Relaxed structures: R-3 Mo3Te4(11-20) on I-42m Cu2CdSiTe4(103)

2 cells of Mo3Te4(11-20) on 2 of Cu2CdSiTe4(103), with [0001] along [3-1-1]; the film is strained by +0.3% and −4.7% in the plane and +3.2% along its normal. The learned potential PET-MAD placed the film on the substrate, for up to three pairs of terminations. DFT then relaxed up to 6 Å on each side of the interface, with the rest of the substrate held and the rest of the film rigid, and the same atoms of each slab alone.

The interface (14 Cd, 28 Cu, 36 Mo, 14 Si and 104 Te atoms), relaxed in r2SCAN+rVV10:
196
Lattice="3.0596 10.9083 0 -12.2386 0 0 0 0 53.76" pbc="T T F"
Te -10.913 1.288 6.702
Te -4.794 1.288 6.702
Te -7.666 8.078 7.499
Te -1.546 8.078 7.499
Si -8.716 10.256 7.822
Si -2.596 10.256 7.822
Te -7.35 4.119 8.329
Te -1.23 4.119 8.329
Cu -8.761 6.166 8.714
Cu -2.642 6.166 8.714
Cd -9.113 1.987 8.793
Cd -2.994 1.987 8.793
Te -4.55 10.469 9.333
Te 1.569 10.469 9.333
Cu -6.269 8.532 9.613
Cu -0.149 8.532 9.613
Te -4.766 6.479 9.978
Te 1.353 6.479 9.978
Si -6.117 4.386 10.5
Si 0.002 4.386 10.5
Te -10.809 2.363 11.067
Te -4.689 2.363 11.067
Cu -6.13 0.261 11.322
Cu -0.011 0.261 11.322
Te -7.55 9.24 11.728
Te -1.43 9.24 11.728
Cd -9.179 6.979 12.16
Cd -3.06 6.979 12.16
Te -7.524 4.727 12.604
Te -1.405 4.727 12.604
Cu -9.179 2.813 12.986
Cu -3.06 2.813 12.986
Te -7.774 0.688 13.233
Te -1.655 0.688 13.233
Si -6.119 9.554 13.813
Si 0 9.554 13.813
Te -4.714 7.512 14.393
Te 1.405 7.512 14.393
Cu -6.119 5.387 14.639
Cu 0 5.387 14.639
Te -10.584 3.472 15.021
Te -4.465 3.472 15.021
Cd -6.119 1.22 15.466
Cd 0 1.22 15.466
Te -7.524 9.876 15.911
Te -1.405 9.876 15.911
Cu -9.179 7.962 16.293
Cu -3.06 7.962 16.293
Te -7.774 5.837 16.54
Te -1.655 5.837 16.54
Si -9.179 3.795 17.119
Si -3.06 3.795 17.119
Te -7.774 1.753 17.699
Te -1.655 1.753 17.699
Cu -6.119 10.536 17.946
Cu 0 10.536 17.946
Te -4.465 8.621 18.328
Te 1.655 8.621 18.328
Cd -6.119 6.369 18.772
Cd 0 6.369 18.772
Te -10.584 4.117 19.217
Te -4.465 4.117 19.217
Cu -6.119 2.202 19.599
Cu 0 2.202 19.599
Te -10.834 0.077 19.846
Te -4.714 0.077 19.846
Si -9.179 8.944 20.426
Si -3.06 8.944 20.426
Te -7.774 6.902 21.005
Te -1.655 6.902 21.005
Cu -9.179 4.777 21.252
Cu -3.06 4.777 21.252
Te -7.524 2.862 21.634
Te -1.405 2.862 21.634
Cd -9.179 0.61 22.079
Cd -3.06 0.61 22.079
Te -4.465 9.266 22.524
Te 1.655 9.266 22.524
Cu -6.119 7.351 22.905
Cu 0 7.351 22.905
Te -4.714 5.227 23.152
Te 1.405 5.227 23.152
Si -6.119 3.185 23.732
Si 0 3.185 23.732
Te -10.853 1.123 24.289
Te -4.694 1.15 24.297
Cu -9.181 9.904 24.55
Cu -3.037 9.928 24.557
Te -7.566 7.962 24.93
Te -1.374 7.999 24.952
Cd -2.961 5.716 25.308
Cd -9.227 5.72 25.438
Te -7.627 3.423 25.81
Te -1.354 3.481 25.879
Cu -3.071 1.565 26.237
Cu -9.384 1.605 26.32
Te 1.391 10.324 26.443
Te -4.79 10.379 26.368
Si -6.061 8.256 26.957
Si 0.005 8.24 27.099
Cu 0.609 3.957 27.4
Te -4.763 6.139 27.438
Cu -6.212 4.07 27.824
Te 1.534 6.287 27.784
Cd -2.658 10.693 28.138
Te -4.512 2.251 28.231
Cd -12.046 0.237 28.462
Te -10.249 2.292 28.592
Te -7.157 8.916 29.149
Te -1.45 8.41 29.203
Cu -8.76 6.954 29.402
Cu -3.545 7.078 29.37
Te -2.299 0.126 30.111
Te -7.401 4.898 30.053
Te -4.584 2.689 31.463
Mo -6.762 7.291 31.633
Te -9.634 7.998 31.597
Te -4.058 6.547 31.767
Mo -1.873 2.083 31.895
Te -11.525 1.23 32
Mo -3.842 0.283 32.416
Mo -8.685 5.583 32.43
Mo -6.097 4.871 32.54
Mo 1.739 10.43 32.672
Te -6.065 9.518 33.036
Te -0.424 8.652 33.231
Te -8.13 3.082 33.281
Te -1.442 4.252 33.411
Mo -8.053 7.821 33.9
Mo -3.39 2.418 34.038
Mo -5.539 7.05 34.066
Mo -0.846 1.627 34.246
Te -5.516 0.727 34.546
Te -10.184 6.191 34.636
Mo -7.519 5.313 34.789
Mo 0.221 10.778 34.841
Te -4.862 4.593 35.024
Te -9.347 10.032 35.148
Te -10.737 2.559 35.409
Te -3.16 8.003 35.378
Te -2.405 1.957 36.491
Te -6.994 7.411 36.491
Te -0.777 5.391 36.727
Te -5.366 10.845 36.727
Mo -10.342 4.689 37.037
Mo -2.693 10.143 37.037
Te -7.696 3.745 37.233
Te -0.047 9.199 37.233
Mo -0.068 2.928 37.713
Mo -4.658 8.382 37.713
Mo -9.787 2.142 37.941
Mo -2.138 7.596 37.941
Te -11.775 0.377 38.588
Te -5.211 1.433 38.587
Te -4.126 5.832 38.588
Te -9.801 6.887 38.587
Mo 0.452 5.124 39.24
Mo -4.137 10.578 39.24
Mo -9.269 4.337 39.467
Mo -1.62 9.791 39.467
Te -1.631 3.514 39.949
Te -6.22 8.968 39.949
Mo -11.226 2.576 40.141
Mo -3.577 8.03 40.141
Te -8.554 1.881 40.452
Te -0.905 7.335 40.452
Te -6.93 5.308 40.689
Te 0.719 10.762 40.689
Te -10.833 4.695 41.779
Te -3.184 10.149 41.779
Te -4.58 2.671 42.021
Te -9.17 8.125 42.021
Mo -1.908 1.971 42.334
Mo -6.497 7.425 42.334
Te -11.477 1.035 42.56
Te -3.828 6.49 42.56
Mo -3.911 0.201 43.008
Mo -8.501 5.655 43.008
Mo -5.962 4.857 43.241
Mo 1.687 10.311 43.241
Te -7.968 3.092 43.899
Te -1.343 4.166 43.885
Te -0.319 8.546 43.899
Te -5.932 9.62 43.885
Mo -3.364 2.365 44.533
Mo -7.953 7.819 44.533
Mo -0.851 1.612 44.706
Mo -5.441 7.066 44.706
Te -5.419 0.692 45.257
Te -10.009 6.146 45.257
Mo -7.412 5.339 45.369
Mo 0.237 10.793 45.369
Te -4.75 4.592 45.823
Te -9.339 10.046 45.823
Te -2.21 1.971 47.054
Te -6.799 7.426 47.054

The strained slab of R-3 Mo3Te4(11-20) alone (36 Mo and 48 Te atoms), relaxed in r2SCAN+rVV10:
84
Lattice="3.0596 10.9083 0 -12.2386 0 0 0 0 30.24" pbc="T T F"
Te -7.136 5.128 6.674
Te 0.513 10.583 6.674
Te -4.578 2.542 7.875
Te -9.167 7.997 7.875
Mo -1.911 1.734 8.304
Mo -6.5 7.189 8.304
Te -11.593 0.97 8.478
Te -3.943 6.424 8.478
Mo -3.929 0.053 8.97
Mo -8.519 5.508 8.97
Mo -5.969 4.707 9.246
Mo 1.68 10.161 9.246
Te -1.468 3.991 9.715
Te -6.058 9.445 9.715
Te -8.081 2.997 9.812
Te -0.432 8.451 9.812
Mo -3.442 2.239 10.465
Mo -8.031 7.694 10.465
Mo -0.909 1.454 10.743
Mo -5.498 6.908 10.743
Te -5.583 0.605 11.061
Te -10.172 6.059 11.061
Mo -7.494 5.19 11.386
Mo 0.156 10.644 11.386
Te -4.819 4.421 11.703
Te -9.409 9.876 11.703
Te -10.803 2.455 11.923
Te -3.154 7.91 11.923
Te -2.447 1.861 13.021
Te -7.036 7.315 13.021
Te -0.819 5.295 13.256
Te -5.409 10.749 13.256
Mo -10.385 4.593 13.567
Mo -2.735 10.047 13.567
Te -7.738 3.649 13.762
Te -0.089 9.103 13.762
Mo -0.11 2.832 14.243
Mo -4.7 8.286 14.243
Mo -9.829 2.046 14.47
Mo -2.18 7.5 14.47
Te -11.817 0.281 15.117
Te -5.254 1.337 15.117
Te -4.168 5.736 15.117
Te -9.843 6.791 15.117
Mo 0.41 5.028 15.769
Mo -4.179 10.482 15.769
Mo -9.311 4.241 15.997
Mo -1.662 9.695 15.997
Te -1.673 3.418 16.478
Te -6.263 8.872 16.478
Mo -11.269 2.48 16.671
Mo -3.62 7.934 16.671
Te -8.596 1.785 16.982
Te -0.947 7.239 16.982
Te -6.972 5.212 17.218
Te 0.677 10.666 17.218
Te -10.875 4.599 18.309
Te -3.226 10.053 18.309
Te -4.623 2.575 18.55
Te -9.212 8.029 18.55
Mo -1.95 1.875 18.864
Mo -6.54 7.329 18.864
Te -11.519 0.939 19.09
Te -3.87 6.394 19.09
Mo -3.954 0.105 19.537
Mo -8.543 5.559 19.537
Mo -6.004 4.761 19.771
Mo 1.645 10.215 19.771
Te -8.011 2.996 20.428
Te -1.385 4.07 20.415
Te -0.361 8.45 20.428
Te -5.974 9.524 20.415
Mo -3.406 2.268 21.063
Mo -7.995 7.723 21.063
Mo -0.893 1.516 21.236
Mo -5.483 6.97 21.236
Te -5.461 0.596 21.786
Te -10.051 6.05 21.786
Mo -7.454 5.243 21.898
Mo 0.195 10.697 21.898
Te -4.792 4.496 22.352
Te -9.382 9.95 22.352
Te -2.252 1.875 23.583
Te -6.842 7.33 23.583

The interface (14 Cd, 28 Cu, 36 Mo, 14 Si and 104 Te atoms), relaxed in r2SCAN+rVV10:
196
Lattice="3.0596 10.9083 0 -12.2386 0 0 0 0 53.76" pbc="T T F"
Te -4.255 9.745 6.825
Te 1.864 9.745 6.825
Te -10.162 5.225 7.235
Te -4.043 5.225 7.235
Cu -9.074 0.31 7.62
Cu -2.955 0.31 7.62
Cd -5.508 7.434 7.955
Cd 0.612 7.434 7.955
Te -11.035 1.507 8.401
Te -4.915 1.507 8.401
Cu -5.637 4.099 8.699
Cu 0.483 4.099 8.699
Si -9.108 10.191 8.954
Si -2.989 10.191 8.954
Te -7.804 8.062 9.517
Te -1.684 8.062 9.517
Cu -9.462 5.985 9.571
Cu -3.343 5.985 9.571
Te -7.613 4.168 10.207
Te -1.494 4.168 10.207
Cd -9.176 1.815 10.552
Cd -3.056 1.815 10.552
Te -4.464 10.467 11.034
Te 1.655 10.467 11.034
Cu -6.14 8.546 11.399
Cu -0.02 8.546 11.399
Te -4.71 6.438 11.698
Te 1.41 6.438 11.698
Si -6.119 4.405 12.249
Si 0 4.405 12.249
Te -10.834 2.363 12.828
Te -4.714 2.363 12.828
Cu -6.119 0.238 13.075
Cu 0 0.238 13.075
Te -7.524 9.231 13.457
Te -1.405 9.231 13.457
Cd -9.179 6.979 13.902
Cd -3.06 6.979 13.902
Te -7.524 4.727 14.347
Te -1.405 4.727 14.347
Cu -9.179 2.813 14.729
Cu -3.06 2.813 14.729
Te -7.774 0.688 14.975
Te -1.655 0.688 14.975
Si -6.119 9.554 15.555
Si 0 9.554 15.555
Te -4.714 7.512 16.135
Te 1.405 7.512 16.135
Cu -6.119 5.387 16.382
Cu 0 5.387 16.382
Te -10.584 3.472 16.764
Te -4.465 3.472 16.764
Cd -6.119 1.22 17.208
Cd 0 1.22 17.208
Te -7.524 9.876 17.653
Te -1.405 9.876 17.653
Cu -9.179 7.962 18.035
Cu -3.06 7.962 18.035
Te -7.774 5.837 18.282
Te -1.655 5.837 18.282
Si -9.179 3.795 18.862
Si -3.06 3.795 18.862
Te -7.774 1.753 19.441
Te -1.655 1.753 19.441
Cu -6.119 10.536 19.688
Cu 0 10.536 19.688
Te -4.465 8.621 20.07
Te 1.655 8.621 20.07
Cd -6.119 6.369 20.515
Cd 0 6.369 20.515
Te -10.584 4.117 20.96
Te -4.465 4.117 20.96
Cu -6.119 2.202 21.341
Cu 0 2.202 21.341
Te -10.834 0.077 21.588
Te -4.714 0.077 21.588
Si -9.179 8.944 22.168
Si -3.06 8.944 22.168
Te -7.774 6.902 22.748
Te -1.655 6.902 22.748
Cu -9.179 4.777 22.994
Cu -3.06 4.777 22.994
Te -7.524 2.862 23.376
Te -1.405 2.862 23.376
Cd -9.204 0.628 23.832
Cd -3.071 0.629 23.814
Te -4.469 9.297 24.252
Te 1.648 9.29 24.263
Cu -6.044 7.325 24.578
Cu -0.012 7.401 24.624
Te -4.69 5.189 24.914
Te 1.363 5.245 24.91
Si -6.139 3.174 25.497
Si -0.039 3.182 25.53
Te -4.737 1.123 26.027
Te -10.827 1.148 26.082
Cu -9.123 9.89 26.259
Cu -3.224 10.006 26.394
Te -1.577 7.981 26.563
Te -7.341 8.086 26.62
Cd -8.758 5.717 26.669
Cd -3.094 5.549 27.207
Cu -8.754 1.421 27.451
Te -7.381 3.53 27.672
Te -1.219 3.531 27.741
Cu -3.061 1.758 27.83
Te 1.33 10.448 28.046
Si -0.152 8.522 28.506
Te -4.59 10.37 28.505
Si -6.087 8.319 28.986
Te -4.117 6.658 29.543
Te -8.659 7.934 29.942
Te -4.512 2.377 29.972
Te -0.192 7.206 30.527
Te 1.239 10.793 31.346
Te -6.78 5.094 31.426
Mo -4.016 4.548 31.627
Te -1.391 3.814 31.678
Mo -8.401 9.996 31.744
Te -5.813 9.132 31.847
Mo -5.878 2.712 32.327
Mo 1.795 8.294 32.259
Mo -3.32 2.036 32.488
Mo -7.883 7.468 32.561
Te -5.342 0.206 33.139
Te -10.021 5.742 33.114
Te -10.939 1.282 33.226
Te -3.4 6.711 33.246
Mo -5.394 4.951 33.852
Mo 2.36 10.415 33.894
Mo -2.818 4.17 34.023
Mo -7.383 9.601 34.121
Te 0.198 8.749 34.44
Te -7.476 3.255 34.495
Mo -4.803 2.415 34.717
Mo -9.398 7.875 34.725
Te -2.156 1.679 34.979
Te -6.722 7.121 35.058
Te -0.451 5.097 35.283
Te -5.019 10.563 35.303
Te -4.317 4.512 36.392
Te -8.906 9.966 36.392
Te -10.338 2.492 36.627
Te -2.689 7.946 36.627
Mo -7.665 1.79 36.938
Mo -0.016 7.244 36.938
Te -5.019 0.846 37.134
Te -9.608 6.3 37.134
Mo -9.629 0.029 37.614
Mo -1.98 5.483 37.614
Mo 0.539 4.697 37.842
Mo -4.05 10.151 37.842
Te -1.449 2.933 38.489
Te -7.124 3.988 38.488
Te -6.038 8.387 38.489
Te 0.526 9.442 38.488
Mo -9.109 2.225 39.141
Mo -1.46 7.679 39.141
Mo -6.592 1.438 39.368
Mo 1.057 6.892 39.368
Te -11.192 0.615 39.849
Te -3.543 6.069 39.849
Mo -0.9 5.131 40.042
Mo -5.489 10.586 40.042
Te -10.466 4.436 40.353
Te -2.817 9.89 40.353
Te -4.253 2.409 40.59
Te -8.842 7.863 40.59
Te -8.156 1.796 41.68
Te -0.507 7.25 41.68
Te -6.493 5.226 41.922
Te 1.157 10.68 41.922
Mo -3.82 4.526 42.235
Mo -8.409 9.98 42.235
Te -1.15 3.591 42.461
Te -5.74 9.045 42.461
Mo -5.823 2.756 42.908
Mo 1.826 8.21 42.908
Mo -3.285 1.958 43.142
Mo -7.874 7.413 43.142
Te -5.291 0.193 43.8
Te -10.904 1.267 43.786
Te -9.88 5.647 43.8
Te -3.255 6.721 43.786
Mo -5.276 4.92 44.434
Mo 2.373 10.374 44.434
Mo -2.763 4.167 44.607
Mo -7.353 9.621 44.607
Te -7.331 3.247 45.157
Te 0.318 8.701 45.157
Mo -4.735 2.44 45.27
Mo -9.324 7.894 45.27
Te -2.073 1.694 45.723
Te -6.662 7.148 45.723
Te -4.122 4.527 46.954
Te -8.711 9.981 46.954
